Relaxed surfaces of BiInO3 (P-1)

Miller indices refer to the conventional cell with roughly a = 5.6 Å, b = 7.5 Å, c = 7.6 Å, alpha = 68.1°, beta = 88.3°, gamma = 88.0°. A slab's termination, or an adsorbate's site, needn't be the most stable one. Unless it was free, the lattice is the bulk crystal's, which may come from another functional.

A (010) slab (8 Bi, 8 In and 24 O atoms), relaxed in r2SCAN:
40
Lattice="5.5842 0 0 -0.2065 7.6172 0 0 0 26.778" pbc="T T F"
Bi 3.992 6.966 7.282
O 2.341 0.066 7.402
O 0.664 4.052 7.445
Bi 4.428 3.162 7.819
O 5.08 0.903 8.542
O 3.491 5.218 8.476
In 1.534 0.536 9.257
In 1.534 4.288 9.283
O 2.586 2.38 9.451
O 5.095 3.453 9.9
O 0.585 6.204 9.994
In 4.234 5.453 10.529
O 3.068 7.317 10.544
In 4.255 1.571 10.67
O 2.376 4.63 11.237
O 0.684 1.037 11.293
Bi 1.468 6.454 12.076
O 5.025 5.544 12.484
O 3.48 2.02 12.602
Bi 1.489 2.631 12.572
Bi 4.408 4.312 14.206
O 2.417 4.923 14.176
O 0.872 1.399 14.294
Bi 4.429 0.489 14.702
O 3.521 2.313 15.541
O 5.213 5.905 15.485
In 1.642 5.371 16.108
In 1.663 1.489 16.249
O 2.623 7.243 16.234
O 5.312 0.739 16.784
O 0.803 3.49 16.878
O 3.311 4.562 17.327
In 4.363 2.654 17.495
In 4.364 6.406 17.521
O 0.817 6.04 18.237
O 2.406 1.725 18.302
Bi 1.469 3.781 18.959
O 5.234 2.89 19.333
O 3.556 6.876 19.376
Bi 1.699 7.593 19.496

A (012) slab (12 Bi, 12 In and 36 O atoms), relaxed in r2SCAN with the first 20 atoms held:
60
Lattice="5.5842 0 0 0.2776 14.0044 0 0 0 24.7805" pbc="T T F"
O 3.05 11.937 10.996
O 0.977 5.548 11.058
Bi 1.844 7.663 11.113
Bi 1.686 1.195 11.249
O 3.678 1.035 11.83
In 4.593 5.947 11.873
O 3.73 3.969 11.951
O 5.385 7.916 11.998
In 4.746 13.065 11.965
O 5.592 10.953 12.21
O 1.166 13.646 12.571
O 1.096 2.68 12.783
O 2.751 6.626 12.83
In 2.013 11.535 12.816
In 1.888 4.648 12.907
O 2.803 9.56 12.951
Bi 4.796 9.4 13.531
Bi 4.637 2.932 13.668
O 5.505 5.047 13.723
O 3.709 12.663 13.784
O 2.671 6.407 7.29
O 1.063 13.32 7.31
Bi 1.585 1.294 7.371
Bi 1.869 8.579 7.438
O 5.278 1.615 8.236
O 3.86 11.7 8.154
O 5.331 4.758 8.294
In 4.441 6.727 8.335
In 4.826 13.562 8.326
O 3.717 8.749 8.367
O 2.51 3.313 8.792
O 1.141 10.283 8.768
O 2.669 0.351 8.916
In 1.715 5.288 8.875
O 0.769 7.411 8.87
In 2.017 12.212 9.074
Bi 4.462 3.246 9.557
Bi 4.745 10.451 9.709
O 5.713 12.697 10.012
O 3.421 6.142 10.066
O 3.06 4.453 14.715
O 1.046 11.903 14.769
Bi 1.737 0.144 15.072
Bi 2.019 7.35 15.224
In 4.742 12.388 15.707
O 0.128 3.185 15.91
In 4.766 5.307 15.905
O 3.812 10.244 15.865
O 5.34 0.312 16.012
O 3.971 7.282 15.989
O 2.765 1.847 16.413
In 2.041 3.868 16.445
O 1.15 5.837 16.487
O 1.203 8.98 16.545
In 1.933 11.038 16.455
O 2.898 12.9 16.626
Bi 4.613 2.016 17.342
Bi 4.896 9.301 17.409
O 3.811 4.188 17.49
O 5.696 11.28 17.471

A (111) slab (12 Bi, 12 In and 36 O atoms), relaxed in r2SCAN:
60
Lattice="8.4555 0 0 4.0608 8.2236 0 0 0 27.7012" pbc="T T F"
O 9.285 6.448 7.125
Bi 10.924 6.05 8.398
In 7.77 6.518 8.399
O 1.163 1.161 8.57
Bi 7.653 1.969 8.553
O 10.303 3.997 8.565
O 4.873 3.209 8.737
In 3.02 2.282 8.805
O 3.597 0.26 9.234
O 6.026 6.155 9.332
O 6.983 0.225 9.507
O 9.318 6.167 9.905
O 7.815 3.201 10.256
Bi 5.346 4.237 10.458
Bi 5.73 8.192 10.459
In 9.722 4.08 10.683
O 3.313 5.123 10.8
In 9.356 8.176 10.753
O 2.337 2.219 10.902
O 5.328 2.016 11.484
O 7.511 8.001 11.881
In 3.525 1.806 12.67
O 9.467 4.804 12.678
O 10.36 7.692 12.66
In 3.035 5.885 12.809
Bi 7.016 1.746 12.928
Bi 7.449 5.762 12.864
O 4.925 6.854 13.043
O 3.468 3.837 13.543
O 6.796 3.809 13.769
O 1.853 1.578 13.932
O 5.181 1.551 14.158
O 7.785 6.757 14.658
Bi 10.088 3.641 14.773
Bi 5.261 7.849 14.837
In 9.674 7.726 14.892
O 7.637 0.584 15.023
In 5.123 3.581 15.031
O 10.805 5.919 15.041
O 5.198 5.61 15.82
O 3.32 3.372 16.218
O 6.312 3.168 16.799
O 5.335 0.264 16.901
In 3.354 5.435 16.949
In 7.382 1.308 17.018
Bi 3.302 1.15 17.243
Bi 6.98 5.419 17.243
O 9.289 2.186 17.445
O 11.847 7.443 17.796
O 10.121 5.162 18.195
O 6.683 7.456 18.369
O 5.052 5.127 18.468
In 5.629 3.105 18.896
O 3.776 2.178 18.965
O 6.802 1.391 19.137
Bi 9.451 3.418 19.148
O 7.486 4.226 19.131
In 4.939 7.093 19.302
Bi 10.241 7.561 19.303
O 11.88 7.163 20.576

A (100) slab (8 Bi, 8 In and 24 O atoms), relaxed in r2SCAN:
40
Lattice="7.4591 0 0 2.8293 7.0753 0 0 0 25.061" pbc="T T F"
O 3.051 4.041 7.434
O 8.841 6.863 7.716
Bi 6.831 5.821 7.914
Bi 5.81 1.832 8.24
O 3.733 1 8.332
In 3.082 5.854 8.389
In 2.111 2.599 8.479
O 0.567 1.228 8.893
O 7.858 4.407 9.129
O 5.07 5.705 9.194
O 5.675 1.734 10.342
O 2.797 2.996 10.437
O 2.624 5.867 10.441
In 7.497 0.888 11.08
Bi 3.627 1.094 11.096
In 8.615 4.44 11.167
Bi 4.543 4.922 11.263
O 6.952 5.486 11.998
O 4.482 6.923 12.104
O 8.057 2.653 12.178
O 2.775 4.694 12.883
O 6.35 0.424 12.957
O 3.88 1.86 13.063
Bi 6.289 2.425 13.798
In 2.216 2.907 13.894
Bi 7.205 6.253 13.965
In 3.335 6.458 13.981
O 0.749 1.48 14.62
O 8.035 4.351 14.624
O 5.156 5.613 14.719
O 5.762 1.642 15.867
O 2.974 2.94 15.932
O 2.806 6.119 16.168
In 8.721 4.748 16.582
In 7.75 1.493 16.672
O 7.099 6.347 16.729
Bi 5.022 5.515 16.821
Bi 4.001 1.526 17.147
O 1.991 0.483 17.345
O 7.781 3.306 17.627
